Relaxed crystal structures

YPtSn (P-62m), relaxed in r2SCAN:
{"group": "P-62m", "cell": {"a": 7.484, "c": 4.017}, "sites": [["Y", "3g", 0.5948, 0, 0.5], ["Sn", "3f", 0.2587, 0, 0], ["Pt", "2c", "1/3", "2/3", 0], ["Pt", "1b", 0, 0, 0.5]]}

LuPtSn (F-43m), relaxed in PBEsol:
{"group": "F-43m", "cell": {"a": 6.483}, "sites": [["Lu", "4a", 0, 0, 0], ["Sn", "4b", 0.5, 0.5, 0.5], ["Pt", "4c", 0.25, 0.25, 0.25]]}

LuPtSn (P-62m), relaxed in PBEsol:
{"group": "P-62m", "cell": {"a": 7.377, "c": 3.891}, "sites": [["Lu", "3g", 0.5968, 0, 0.5], ["Sn", "3f", 0.2619, 0, 0], ["Pt", "2c", "1/3", "2/3", 0], ["Pt", "1b", 0, 0, 0.5]]}

ScPtSn (F-43m), relaxed in r2SCAN:
{"group": "F-43m", "cell": {"a": 6.378}, "sites": [["Sc", "4a", 0, 0, 0], ["Sn", "4b", 0.5, 0.5, 0.5], ["Pt", "4c", 0.25, 0.25, 0.25]]}

GdPtSn (F-43m), relaxed in r2SCAN:
{"group": "F-43m", "cell": {"a": 6.662}, "sites": [["Gd", "4a", 0, 0, 0], ["Sn", "4b", 0.5, 0.5, 0.5], ["Pt", "4c", 0.25, 0.25, 0.25]]}

LuPdSn (F-43m), relaxed in r2SCAN:
{"group": "F-43m", "cell": {"a": 6.518}, "sites": [["Lu", "4a", 0, 0, 0], ["Sn", "4b", 0.5, 0.5, 0.5], ["Pd", "4c", 0.25, 0.25, 0.25]]}

LaPtSn (I41md), relaxed in r2SCAN:
{"group": "I4_1md", "cell": {"a": 4.327, "c": 16.725}, "sites": [["La", "4a", 0, 0, 0], ["Pt", "4a", 0, 0, 0.5669], ["Sn", "4a", 0, 0, 0.4087]]}
